Relaxed structures: Y2NiAl4Si2

One point defect at a time was put into Y2NiAl4Si2: Ni-on-Si antisite; Y vacancy. The perfect cell has 36 atoms. Its lattice was held, and the atoms relaxed.

A neutral Ni-on-Si antisite in Y2NiAl4Si2 (I4/mmm), 36-atom cell, relaxed in r2SCAN:
36
Lattice="0 -8.1999 0 8.1999 0 0 2.05 -2.05 9.5931" pbc="T T T"
Ni 0.009 -8.191 0.014
Ni 4.091 -8.191 0.014
Ni 0.009 -4.109 0.011
Ni 4.091 -4.109 0.014
Al 2.049 -8.189 1.298
Al 6.151 -8.189 1.269
Al 4.089 -6.149 1.298
Al 8.21 -6.144 1.304
Al 2.044 -4.11 1.304
Al 6.155 -4.11 1.275
Al 4.09 -2.051 1.269
Al 8.21 -2.055 1.275
Si 6.152 -6.147 3.043
Si 2.047 -2.053 3.043
Si 6.153 -2.053 3.038
Si 2.047 -6.147 3.072
Y 4.103 -8.203 3.578
Y 8.198 -8.203 3.576
Y 4.103 -4.098 3.576
Y 8.198 -4.098 3.675
Y 2.034 -6.134 6.014
Y 6.166 -6.134 6.005
Y 2.034 -2.066 6.005
Y 6.167 -2.067 6.003
Si 4.101 -8.201 6.534
Si 8.2 -8.2 6.555
Si 4.1 -4.1 6.555
Ni 8.199 -4.099 6.748
Al 8.198 -6.046 8.245
Al 1.946 -4.098 8.245
Al 6.252 -4.1 8.242
Al 8.2 -2.153 8.242
Al 2.019 -8.201 8.289
Al 6.182 -8.2 8.286
Al 4.101 -6.118 8.289
Al 4.1 -2.082 8.286

A neutral Ni-on-Si antisite in Y2NiAl4Si2 (I4/mmm), 36-atom cell, relaxed in PBEsol (doubtful: it relaxed to a cell whose proportions differ from the given one's by over 8%):
36
Lattice="-0.0003 -8.1475 0.0001 8.1475 0.0003 -0.0001 2.0367 -2.0369 9.5454" pbc="T T T"
Ni 0.007 -8.14 0.012
Ni 4.066 -8.14 0.011
Ni 0.007 -4.081 0.005
Ni 4.066 -4.081 0.012
Al 2.035 -8.138 1.302
Al 6.111 -8.139 1.274
Al 4.064 -6.109 1.302
Al 8.157 -6.103 1.309
Al 2.029 -4.083 1.309
Al 6.117 -4.082 1.28
Al 4.065 -2.037 1.274
Al 8.156 -2.043 1.28
Si 2.034 -6.107 3.081
Si 6.113 -6.108 3.054
Si 2.034 -2.04 3.054
Si 6.114 -2.04 3.05
Y 4.076 -8.15 3.566
Y 8.145 -8.15 3.567
Y 4.076 -4.071 3.567
Y 8.145 -4.071 3.677
Y 2.027 -6.101 5.977
Y 6.121 -6.101 5.967
Y 2.027 -2.047 5.967
Y 6.121 -2.047 5.966
Si 4.075 -8.149 6.477
Si 8.147 -8.148 6.495
Si 4.074 -4.073 6.495
Ni 8.146 -4.073 6.692
Al 2.006 -8.149 8.237
Al 6.141 -8.147 8.234
Al 4.075 -6.08 8.237
Al 8.146 -6.017 8.193
Al 1.943 -4.072 8.193
Al 6.203 -4.074 8.189
Al 4.073 -2.068 8.234
Al 8.148 -2.13 8.189

A neutral Y vacancy in Y2NiAl4Si2 (I4/mmm), 36-atom cell, relaxed in r2SCAN:
35
Lattice="0 -8.1999 0 8.1999 0 0 2.05 -2.05 9.5931" pbc="T T T"
Ni 8.202 -8.197 0.015
Ni 4.097 -4.102 0.015
Al 2.056 -8.194 1.301
Al 6.143 -8.2 1.301
Al 4.094 -6.156 1.301
Al 4.1 -2.043 1.301
Al 8.204 -6.09 1.36
Al 1.99 -4.104 1.36
Al 6.211 -4.1 1.359
Al 8.2 -2.111 1.359
Si 2.025 -6.125 3.035
Si 6.172 -6.127 3.025
Si 2.027 -2.072 3.025
Si 6.172 -2.072 3.02
Y 4.098 -8.198 3.575
Y 8.202 -8.198 3.559
Y 4.098 -4.102 3.559
Y 2.061 -6.161 6.015
Y 6.143 -6.158 5.989
Y 2.058 -2.043 5.989
Y 6.142 -2.042 5.995
Si 4.101 -8.201 6.506
Si 8.201 -8.2 6.481
Si 4.101 -4.101 6.481
Si 8.201 -4.101 6.613
Al 2.034 -8.21 8.31
Al 6.168 -8.19 8.285
Al 4.11 -6.134 8.31
Al 8.192 -6.135 8.319
Al 2.035 -4.092 8.319
Al 6.163 -4.107 8.294
Al 4.09 -2.068 8.285
Al 8.207 -2.063 8.294
Ni 2.054 -6.154 9.559
Ni 6.145 -2.045 9.565

A neutral Y vacancy in Y2NiAl4Si2 (I4/mmm), 36-atom cell, relaxed in PBEsol (doubtful: it relaxed to a cell whose proportions differ from the given one's by over 8%):
35
Lattice="-0.0003 -8.1475 0.0001 8.1475 0.0003 -0.0001 2.0367 -2.0369 9.5454" pbc="T T T"
Ni 8.148 -8.145 0.016
Ni 4.072 -4.075 0.016
Al 2.041 -8.142 1.309
Al 6.104 -8.147 1.307
Al 4.068 -6.115 1.309
Al 4.073 -2.031 1.307
Al 8.15 -6.054 1.361
Al 1.98 -4.077 1.361
Al 6.167 -4.074 1.358
Al 8.147 -2.093 1.358
Si 6.135 -6.084 3.04
Si 2.011 -2.062 3.04
Si 6.136 -2.062 3.037
Si 2.008 -6.082 3.052
Y 4.072 -8.146 3.561
Y 8.148 -8.146 3.551
Y 4.072 -4.075 3.551
Y 2.048 -6.122 5.981
Y 6.102 -6.12 5.955
Y 2.046 -2.029 5.955
Y 6.102 -2.028 5.962
Si 8.148 -8.148 6.432
Si 4.074 -4.075 6.432
Si 4.075 -8.149 6.452
Si 8.148 -4.074 6.515
Al 6.128 -8.138 8.236
Al 6.123 -4.081 8.24
Al 4.064 -2.054 8.236
Al 8.155 -2.05 8.24
Al 2.021 -8.158 8.257
Al 4.084 -6.095 8.257
Al 8.14 -6.097 8.261
Al 2.023 -4.066 8.261
Ni 2.04 -6.114 9.51
Ni 6.107 -2.033 9.52
